Relaxed structures from a DFT study of these cases:
- the reaction Ga(CH3COO)2* + F* + CH3COOH(g) → Ga(CH3COO)3* + HF(g) at a top Ga atom (originally bonded to 3 F and 2 O) on fluorinated β-Ga2O3(010), with 11.6 F per nm²
- the reaction Ga(CH3COO)3* → Ga vacancy + Ga(CH3COO)3(g) at a top Ga atom (originally bonded to 3 F and 2 O) on fluorinated β-Ga2O3(010), with 11.6 F per nm²
- the reaction Ga* + 3 F* → Ga vacancy + GaF3(g) at a top Ga atom (originally bonded to 3 F and 2 O) on fluorinated β-Ga2O3(010), with 11.6 F per nm²
- the reaction Ga* + 3 F* + 3 CH3COOH(g) → Ga vacancy + Ga(CH3COO)3(g) + 3 HF(g) at a top Ga atom (originally bonded to 3 F and 2 O) on fluorinated β-Ga2O3(010), with 11.6 F per nm²
- the vacancy left by removing a top Ga atom (originally bonded to 3 F and 2 O) and 3 F on fluorinated β-Ga2O3(010), with 11.6 F per nm²
- a top Ga atom (originally bonded to 3 F and 2 O) carrying 2 CH3COO (the surface has 2 F fewer) on fluorinated β-Ga2O3(010), with 11.6 F per nm²
- a top Ga atom (originally bonded to 3 F and 2 O) carrying 3 CH3COO (the surface has 3 F fewer) on fluorinated β-Ga2O3(010), with 11.6 F per nm²

They can include metastable forms and reference structures, such as a clean host or a free molecule. Learned potentials proposed many of the starting structures, and made any amorphous part.

A slab (6 C, 29 F, 48 Ga, 9 H and 62 O atoms), relaxed in r2SCAN+rVV10 with the first 48 atoms held:
154
Lattice="11.595 0 0 -2.9132 11.8541 0 0 0 30" pbc="T T F"
F 0.421 1.846 6.002
F 6.207 1.847 6.006
F 2.45 10.017 6.001
F 8.243 10.016 6
F 1.438 5.93 6.186
F 7.235 5.929 6.186
F 4.337 5.929 6.371
F 10.134 5.93 6.371
Ga 0.072 5.023 7.224
Ga 5.868 5.022 7.224
Ga 2.802 6.839 7.224
Ga 8.6 6.838 7.224
F 1.545 0.019 7.572
F 7.342 0.02 7.572
Ga 1.18 1.976 7.566
Ga 6.975 1.976 7.567
O 1.456 3.825 7.609
F 4.438 3.794 7.647
O 7.253 3.825 7.608
F 10.237 3.793 7.646
O 1.418 8.035 7.608
O 7.216 8.034 7.609
F -1.565 8.067 7.646
F 4.232 8.066 7.645
Ga 1.692 9.885 7.566
Ga 7.489 9.884 7.566
F 1.327 11.842 7.574
F 7.126 11.844 7.573
O 0.003 5.939 8.832
O 2.871 5.923 8.832
O 5.801 5.938 8.832
O 8.669 5.922 8.832
O 2.711 2.022 8.922
O 8.508 2.022 8.923
Ga 2.882 4.02 8.894
Ga 8.68 4.019 8.893
Ga -0.009 7.841 8.893
Ga 5.79 7.84 8.894
O 0.161 9.838 8.921
O 5.959 9.839 8.92
Ga 4.268 1.071 9.055
Ga 10.066 1.071 9.054
O 0.104 1.823 9.086
O 5.9 1.823 9.087
O 2.77 10.037 9.085
O 8.567 10.038 9.085
Ga -1.396 10.79 9.053
Ga 4.402 10.79 9.053
Ga -0.042 4.849 10.315
Ga 5.759 4.833 10.303
Ga 2.909 7.021 10.316
Ga 8.719 7.018 10.316
O 4.154 3.956 10.369
O 9.954 3.959 10.374
O -1.274 7.905 10.383
O 4.517 7.896 10.378
O 1.533 3.847 10.461
O 7.328 3.835 10.469
O 1.346 8.034 10.477
O 7.137 8.007 10.458
O 10.063 0.046 10.571
O 4.26 0.084 10.614
Ga 1.349 1.848 10.558
Ga 7.132 1.84 10.569
Ga 1.533 10.029 10.573
Ga 7.33 9.995 10.554
O -1.397 11.793 10.594
O 4.413 11.785 10.602
O 0.061 5.892 11.839
O 5.862 5.857 11.836
O 8.631 5.985 11.847
Ga 2.965 4.073 11.869
Ga 8.77 4.062 11.887
O 2.824 5.997 11.856
Ga -0.089 7.813 11.904
Ga 5.706 7.769 11.884
O 2.777 2.072 11.998
O 8.583 2.068 11.976
O 0.091 9.803 12.009
O 5.883 9.763 11.986
Ga 10.154 1.074 12.1
O 0.167 1.948 12.067
O 5.979 1.913 12.106
O 8.515 9.873 12.065
O 2.683 9.969 12.104
Ga 4.349 1.069 12.206
Ga -1.49 10.788 12.152
Ga 4.321 10.787 12.17
O 4.223 4.095 13.347
Ga 5.863 4.831 13.348
O 10.006 4.134 13.367
Ga 0.043 4.873 13.358
Ga 2.836 7.031 13.375
Ga 8.665 6.992 13.378
O -1.301 7.747 13.418
O 4.493 7.709 13.391
O 1.607 3.941 13.458
O 7.423 3.909 13.496
O 7.083 7.892 13.477
O 1.279 7.955 13.514
Ga 7.244 9.929 13.526
Ga 1.412 1.877 13.558
Ga 7.242 1.856 13.58
Ga 1.439 10.05 13.608
O 7.193 11.837 13.573
O -1.497 11.82 13.683
O 4.369 11.798 13.72
O 4.281 0.106 13.783
F -0.132 2.222 14.749
F 2.997 9.67 14.729
O 8.666 2.133 14.814
F 5.747 2.161 14.815
Ga 3.072 3.999 14.794
F 8.746 9.64 14.8
O 2.763 2.185 14.868
Ga 8.904 3.978 14.863
F 0.099 5.889 14.871
F 2.776 5.926 14.867
F 5.928 5.853 14.868
F 8.608 5.95 14.887
Ga 5.63 7.824 14.873
Ga -0.147 7.896 14.894
O 5.927 9.661 14.861
O 0.054 9.763 14.885
Ga 10.036 0.943 15.159
Ga -1.449 10.818 15.289
Ga 4.557 10.796 15.309
Ga 4.188 1.113 15.455
F 11.428 0.096 16.028
F 8.766 0.051 16.244
O 2.636 11.788 16.233
O 3.915 4.285 16.444
O 2.607 0.198 16.469
F 9.399 4.11 16.539
F 4.998 7.604 16.489
F -0.498 7.685 16.592
O 4.457 2.202 17.112
O 3.967 10.319 17.091
C 4.45 3.451 17.249
C 2.915 10.995 17.2
O -1.517 10.466 17.301
C -0.857 11.502 17.51
H 6.125 4.4 18.066
H 1.231 10.174 18.135
C 5.148 4.058 18.42
C 2.066 10.829 18.401
H 1.684 11.793 18.724
C 2.07 0.322 18.833
H 4.612 4.937 18.769
H 1.082 0.777 18.943
H 2.822 1.104 18.88
H 5.301 3.326 19.209
H 2.64 10.349 19.187
H -0.726 11.449 19.633

A slab (6 C, 29 F, 48 Ga, 9 H and 62 O atoms), relaxed in r2SCAN+rVV10 with the first 48 atoms held:
154
Lattice="11.595 0 0 -2.9132 11.8541 0 0 0 30" pbc="T T F"
F 0.421 1.846 6.002
F 6.207 1.847 6.006
F 2.45 10.017 6.001
F 8.243 10.016 6
F 1.438 5.93 6.186
F 7.235 5.929 6.186
F 4.337 5.929 6.371
F 10.134 5.93 6.371
Ga 0.072 5.023 7.224
Ga 5.868 5.022 7.224
Ga 2.802 6.839 7.224
Ga 8.6 6.838 7.224
F 1.545 0.019 7.572
F 7.342 0.02 7.572
Ga 1.18 1.976 7.566
Ga 6.975 1.976 7.567
O 1.456 3.825 7.609
F 4.438 3.794 7.647
O 7.253 3.825 7.608
F 10.237 3.793 7.646
O 1.418 8.035 7.608
O 7.216 8.034 7.609
F -1.565 8.067 7.646
F 4.232 8.066 7.645
Ga 1.692 9.885 7.566
Ga 7.489 9.884 7.566
F 1.327 11.842 7.574
F 7.126 11.844 7.573
O 0.003 5.939 8.832
O 2.871 5.923 8.832
O 5.801 5.938 8.832
O 8.669 5.922 8.832
O 2.711 2.022 8.922
O 8.508 2.022 8.923
Ga 2.882 4.02 8.894
Ga 8.68 4.019 8.893
Ga -0.009 7.841 8.893
Ga 5.79 7.84 8.894
O 0.161 9.838 8.921
O 5.959 9.839 8.92
Ga 4.268 1.071 9.055
Ga 10.066 1.071 9.054
O 0.104 1.823 9.086
O 5.9 1.823 9.087
O 2.77 10.037 9.085
O 8.567 10.038 9.085
Ga -1.396 10.79 9.053
Ga 4.402 10.79 9.053
Ga -0.044 4.849 10.319
Ga 5.764 4.838 10.309
Ga 2.91 7.019 10.316
Ga 8.718 7.015 10.316
O 4.155 3.966 10.375
O 9.953 3.96 10.375
O -1.278 7.906 10.378
O 4.518 7.893 10.379
O 7.328 3.831 10.471
O 1.536 3.857 10.462
O 1.348 8.033 10.474
O 7.136 8.004 10.463
O 10.066 0.045 10.574
O 4.257 0.086 10.617
Ga 7.13 1.837 10.572
Ga 1.348 1.861 10.552
Ga 1.537 10.031 10.573
Ga 7.327 9.993 10.556
O -1.397 11.805 10.58
O 4.416 11.78 10.606
O 0.06 5.898 11.842
O 8.621 5.974 11.842
Ga 2.971 4.088 11.877
Ga 8.768 4.052 11.891
O 5.855 5.85 11.854
O 2.822 6.006 11.864
Ga -0.089 7.816 11.894
Ga 5.703 7.766 11.888
O 2.777 2.093 11.991
O 8.582 2.062 11.981
O 0.092 9.8 11.992
O 5.89 9.76 11.995
Ga 10.155 1.071 12.104
O 5.978 1.904 12.104
O 0.152 1.976 12.053
O 8.517 9.869 12.066
O 2.69 9.964 12.105
Ga -1.486 10.777 12.111
Ga 4.343 1.072 12.209
Ga 4.329 10.784 12.177
O 4.202 4.1 13.381
O 10.008 4.137 13.373
Ga 5.853 4.813 13.365
Ga 0.031 4.907 13.377
Ga 2.83 7.042 13.384
Ga 8.651 6.966 13.376
O -1.326 7.744 13.386
O 4.488 7.726 13.389
Ga 1.404 1.919 13.525
O 7.422 3.901 13.502
O 1.586 3.959 13.478
O 7.087 7.896 13.494
O 1.266 7.963 13.518
Ga 7.26 9.923 13.539
O 1.427 0.012 13.597
Ga 7.233 1.846 13.594
Ga 1.456 10.045 13.608
O 7.22 11.831 13.581
O 4.383 11.785 13.734
O 4.267 0.095 13.776
F 3 9.663 14.749
F 5.73 2.149 14.774
O 8.672 2.113 14.821
F -0.133 2.192 14.77
Ga 3.038 3.994 14.827
F 8.815 9.684 14.819
O 2.731 2.168 14.86
Ga 8.91 3.958 14.871
F 0.085 5.94 14.892
F 2.779 5.941 14.869
F 5.907 5.854 14.877
F 8.597 5.934 14.889
Ga 5.619 7.826 14.875
Ga -0.211 7.922 14.872
O 5.941 9.662 14.879
O 0.033 9.775 14.851
Ga 10.061 0.929 15.17
Ga -1.396 10.94 15.189
Ga 4.561 10.792 15.334
Ga 4.141 1.094 15.464
F 11.514 0.028 16.019
O 2.63 11.806 16.203
F 8.84 0.028 16.265
O 2.586 0.01 16.465
F 9.503 4.101 16.511
F 4.948 7.625 16.479
F -0.776 7.803 16.531
O 3.631 4.247 16.573
O 4.485 2.213 17.046
O 3.971 10.401 17.134
C 2.921 11.09 17.222
C 4.18 3.388 17.351
C 2.097 0.166 17.736
H -1.297 9.887 17.734
H -2.61 10.986 18.214
H 1.294 10.297 18.265
C -1.536 10.809 18.27
O 2.272 1.172 18.364
C 2.089 11.027 18.445
H 4.55 0.139 18.656
C 4.46 3.863 18.735
H 4.612 4.939 18.744
H 5.314 3.334 19.151
H 3.579 3.624 19.336
H -1.277 10.691 19.322
H 2.691 10.676 19.278

A slab (6 C, 29 F, 48 Ga, 9 H and 62 O atoms), relaxed in r2SCAN+rVV10 with the first 48 atoms held:
154
Lattice="11.595 0 0 -2.9132 11.8541 0 0 0 30" pbc="T T F"
F 0.421 1.846 6.002
F 6.207 1.847 6.006
F 2.45 10.017 6.001
F 8.243 10.016 6
F 1.438 5.93 6.186
F 7.235 5.929 6.186
F 4.337 5.929 6.371
F 10.134 5.93 6.371
Ga 0.072 5.023 7.224
Ga 5.868 5.022 7.224
Ga 2.802 6.839 7.224
Ga 8.6 6.838 7.224
F 1.545 0.019 7.572
F 7.342 0.02 7.572
Ga 1.18 1.976 7.566
Ga 6.975 1.976 7.567
O 1.456 3.825 7.609
F 4.438 3.794 7.647
O 7.253 3.825 7.608
F 10.237 3.793 7.646
O 1.418 8.035 7.608
O 7.216 8.034 7.609
F -1.565 8.067 7.646
F 4.232 8.066 7.645
Ga 1.692 9.885 7.566
Ga 7.489 9.884 7.566
F 1.327 11.842 7.574
F 7.126 11.844 7.573
O 0.003 5.939 8.832
O 2.871 5.923 8.832
O 5.801 5.938 8.832
O 8.669 5.922 8.832
O 2.711 2.022 8.922
O 8.508 2.022 8.923
Ga 2.882 4.02 8.894
Ga 8.68 4.019 8.893
Ga -0.009 7.841 8.893
Ga 5.79 7.84 8.894
O 0.161 9.838 8.921
O 5.959 9.839 8.92
Ga 4.268 1.071 9.055
Ga 10.066 1.071 9.054
O 0.104 1.823 9.086
O 5.9 1.823 9.087
O 2.77 10.037 9.085
O 8.567 10.038 9.085
Ga -1.396 10.79 9.053
Ga 4.402 10.79 9.053
Ga -0.042 4.848 10.315
Ga 5.759 4.833 10.302
Ga 2.909 7.021 10.316
Ga 8.719 7.018 10.316
O 4.154 3.956 10.369
O 9.954 3.959 10.374
O -1.274 7.905 10.382
O 4.516 7.897 10.377
O 1.533 3.847 10.461
O 7.328 3.834 10.469
O 1.346 8.034 10.477
O 7.138 8.008 10.458
O 10.063 0.046 10.571
O 4.261 0.085 10.615
Ga 1.349 1.848 10.558
Ga 7.133 1.84 10.569
Ga 1.534 10.029 10.573
Ga 7.33 9.995 10.554
O -1.397 11.792 10.595
O 4.414 11.785 10.602
O 0.062 5.892 11.839
O 5.861 5.858 11.834
O 8.63 5.985 11.847
Ga 2.965 4.073 11.869
Ga 8.77 4.062 11.888
O 2.824 5.997 11.856
Ga -0.088 7.813 11.903
Ga 5.705 7.77 11.884
O 2.777 2.072 11.999
O 8.584 2.068 11.975
O 0.092 9.804 12.009
O 5.883 9.763 11.987
Ga 10.155 1.074 12.1
O 0.168 1.948 12.067
O 5.98 1.913 12.105
O 8.515 9.874 12.065
O 2.684 9.969 12.105
Ga 4.35 1.069 12.206
Ga -1.49 10.788 12.152
Ga 4.322 10.788 12.17
O 4.224 4.094 13.346
Ga 5.864 4.83 13.345
O 10.006 4.136 13.369
Ga 0.045 4.873 13.358
Ga 2.835 7.031 13.375
Ga 8.664 6.991 13.376
O -1.303 7.747 13.415
O 4.492 7.711 13.39
O 1.608 3.941 13.458
O 7.423 3.909 13.494
O 7.082 7.892 13.477
O 1.278 7.955 13.514
Ga 7.244 9.93 13.527
Ga 1.414 1.877 13.558
Ga 7.243 1.857 13.58
Ga 1.439 10.05 13.609
O 7.194 11.837 13.573
O -1.496 11.82 13.684
O 4.37 11.799 13.719
O 4.283 0.106 13.785
F -0.132 2.225 14.748
F 2.996 9.671 14.733
O 8.668 2.135 14.814
F 5.748 2.164 14.815
Ga 3.075 4 14.793
F 8.745 9.641 14.8
O 2.764 2.186 14.871
Ga 8.903 3.98 14.865
F 0.101 5.89 14.871
F 2.778 5.925 14.867
F 5.929 5.853 14.865
F 8.608 5.95 14.886
Ga 5.63 7.825 14.872
Ga -0.152 7.896 14.892
O 5.927 9.662 14.861
O 0.055 9.762 14.885
Ga 10.037 0.943 15.159
Ga -1.448 10.818 15.29
Ga 4.555 10.796 15.309
Ga 4.192 1.115 15.456
F 11.432 0.099 16.027
F 8.769 0.052 16.242
O 2.647 11.795 16.232
O 3.922 4.288 16.442
O 2.616 0.196 16.474
F 9.388 4.111 16.545
F 4.994 7.601 16.487
F -0.533 7.683 16.584
O 4.458 2.205 17.115
O 3.974 10.326 17.097
C 4.453 3.455 17.249
C 2.931 11.015 17.209
O -1.515 10.466 17.299
C -0.851 11.499 17.511
H 6.187 4.245 18.113
H 1.264 10.209 18.189
C 5.154 4.057 18.422
C 2.095 10.881 18.423
H 4.711 5.013 18.687
H 1.707 11.851 18.717
C 2.078 0.309 18.84
H 2.807 1.113 18.883
H 1.078 0.73 18.974
H 2.682 10.431 19.218
H 5.175 3.365 19.26
H -0.681 11.432 19.631

A slab (6 C, 29 F, 48 Ga, 9 H and 62 O atoms), relaxed in r2SCAN+rVV10 with the first 48 atoms held:
154
Lattice="11.595 0 0 -2.9132 11.8541 0 0 0 30" pbc="T T F"
F 0.421 1.846 6.002
F 6.207 1.847 6.006
F 2.45 10.017 6.001
F 8.243 10.016 6
F 1.438 5.93 6.186
F 7.235 5.929 6.186
F 4.337 5.929 6.371
F 10.134 5.93 6.371
Ga 0.072 5.023 7.224
Ga 5.868 5.022 7.224
Ga 2.802 6.839 7.224
Ga 8.6 6.838 7.224
F 1.545 0.019 7.572
F 7.342 0.02 7.572
Ga 1.18 1.976 7.566
Ga 6.975 1.976 7.567
O 1.456 3.825 7.609
F 4.438 3.794 7.647
O 7.253 3.825 7.608
F 10.237 3.793 7.646
O 1.418 8.035 7.608
O 7.216 8.034 7.609
F -1.565 8.067 7.646
F 4.232 8.066 7.645
Ga 1.692 9.885 7.566
Ga 7.489 9.884 7.566
F 1.327 11.842 7.574
F 7.126 11.844 7.573
O 0.003 5.939 8.832
O 2.871 5.923 8.832
O 5.801 5.938 8.832
O 8.669 5.922 8.832
O 2.711 2.022 8.922
O 8.508 2.022 8.923
Ga 2.882 4.02 8.894
Ga 8.68 4.019 8.893
Ga -0.009 7.841 8.893
Ga 5.79 7.84 8.894
O 0.161 9.838 8.921
O 5.959 9.839 8.92
Ga 4.268 1.071 9.055
Ga 10.066 1.071 9.054
O 0.104 1.823 9.086
O 5.9 1.823 9.087
O 2.77 10.037 9.085
O 8.567 10.038 9.085
Ga -1.396 10.79 9.053
Ga 4.402 10.79 9.053
Ga -0.041 4.847 10.315
Ga 5.76 4.836 10.305
Ga 2.908 7.022 10.312
Ga 8.717 7.02 10.315
O 4.156 3.954 10.368
O 9.954 3.96 10.373
O -1.275 7.905 10.381
O 4.515 7.897 10.377
O 1.535 3.845 10.462
O 7.328 3.835 10.467
O 1.347 8.037 10.478
O 7.134 8.007 10.46
O 10.062 0.046 10.571
O 4.264 0.088 10.621
Ga 1.35 1.848 10.557
Ga 7.133 1.841 10.568
Ga 1.534 10.031 10.578
Ga 7.329 9.994 10.553
O -1.397 11.794 10.592
O 4.411 11.785 10.601
O 0.065 5.893 11.836
O 5.851 5.854 11.843
O 2.822 5.995 11.849
O 8.623 5.986 11.843
Ga 2.968 4.073 11.867
Ga 8.767 4.065 11.884
Ga -0.092 7.815 11.904
Ga 5.699 7.768 11.887
O 2.783 2.071 12.005
O 8.586 2.068 11.974
O 0.089 9.808 11.997
O 5.879 9.765 11.984
Ga 10.159 1.077 12.097
O 5.984 1.918 12.106
O 0.17 1.954 12.065
O 8.509 9.872 12.065
O 2.679 9.977 12.123
Ga -1.495 10.784 12.145
Ga 4.358 1.07 12.217
Ga 4.32 10.793 12.171
O 4.21 4.097 13.354
O 10.006 4.134 13.361
Ga 5.858 4.818 13.352
Ga 0.042 4.874 13.354
Ga 2.824 7.031 13.364
Ga 8.651 6.988 13.375
O -1.312 7.734 13.41
O 4.474 7.728 13.387
O 1.603 3.934 13.459
O 7.429 3.915 13.487
O 7.068 7.889 13.48
O 1.274 7.963 13.51
Ga 7.226 9.932 13.525
Ga 1.424 1.884 13.556
Ga 7.252 1.86 13.578
Ga 1.426 10.06 13.617
O 7.204 11.84 13.571
O -1.489 11.834 13.666
O 4.372 11.802 13.72
O 4.32 0.121 13.812
F -0.133 2.235 14.742
O 8.668 2.135 14.82
F 5.738 2.245 14.787
Ga 3.052 3.996 14.796
F 2.759 5.932 14.85
F 2.949 9.711 14.814
F 8.715 9.653 14.791
O 0.004 9.763 14.827
O 2.761 2.173 14.9
Ga 8.912 3.98 14.861
F 0.092 5.888 14.864
F 5.904 5.85 14.868
F 8.595 5.946 14.887
Ga 5.612 7.821 14.871
Ga -0.158 7.899 14.885
O 5.895 9.66 14.853
Ga 10.058 0.949 15.153
Ga -1.48 10.849 15.268
Ga 4.517 10.782 15.313
Ga 4.247 1.148 15.47
F 11.497 0.121 16.018
F 8.826 0.038 16.223
O 5.804 0.158 16.282
O 2.852 0.053 16.469
F 9.444 4.108 16.527
O 3.808 4.341 16.475
F 4.971 7.614 16.488
F -0.468 7.68 16.589
O 4.407 2.273 17.126
O -1.403 10.376 17.194
O 4.103 10.485 17.216
C 4.308 3.512 17.302
C 3.356 11.483 17.36
C -0.483 11.178 17.452
H 5.919 3.964 18.586
C 4.835 4.097 18.574
H 4.601 5.155 18.637
C 6.134 0.247 18.704
H 7.071 0.796 18.847
H 5.315 0.95 18.756
C 0.062 11.285 18.826
H 0.932 10.63 18.902
H 3.275 0.451 19.045
H 4.428 3.555 19.427
H -0.686 10.932 19.531
H 3.176 11.334 19.474

A molecule (6 C, 1 Ga, 9 H and 6 O atoms), relaxed in r2SCAN+rVV10:
22
pbc="F F F"
Ga 0.008 -0.012 -0.017
O -0.982 0.56 1.627
C -0.773 1.77 1.291
C -1.271 2.891 2.134
O -0.124 1.978 0.218
H -2.344 2.779 2.282
H -0.803 2.827 3.117
H -1.048 3.85 1.676
O -1.542 -0.297 -1.251
C -0.729 -0.248 -2.229
C -1.212 -0.372 -3.631
O 0.501 -0.069 -1.962
H -1.696 0.566 -3.91
H -1.962 -1.158 -3.696
H -0.385 -0.562 -4.309
O 0.388 -1.917 0.477
C 1.532 -1.544 0.888
C 2.486 -2.51 1.498
O 1.821 -0.31 0.785
H 2.312 -2.521 2.575
H 2.312 -3.512 1.114
H 3.511 -2.192 1.325
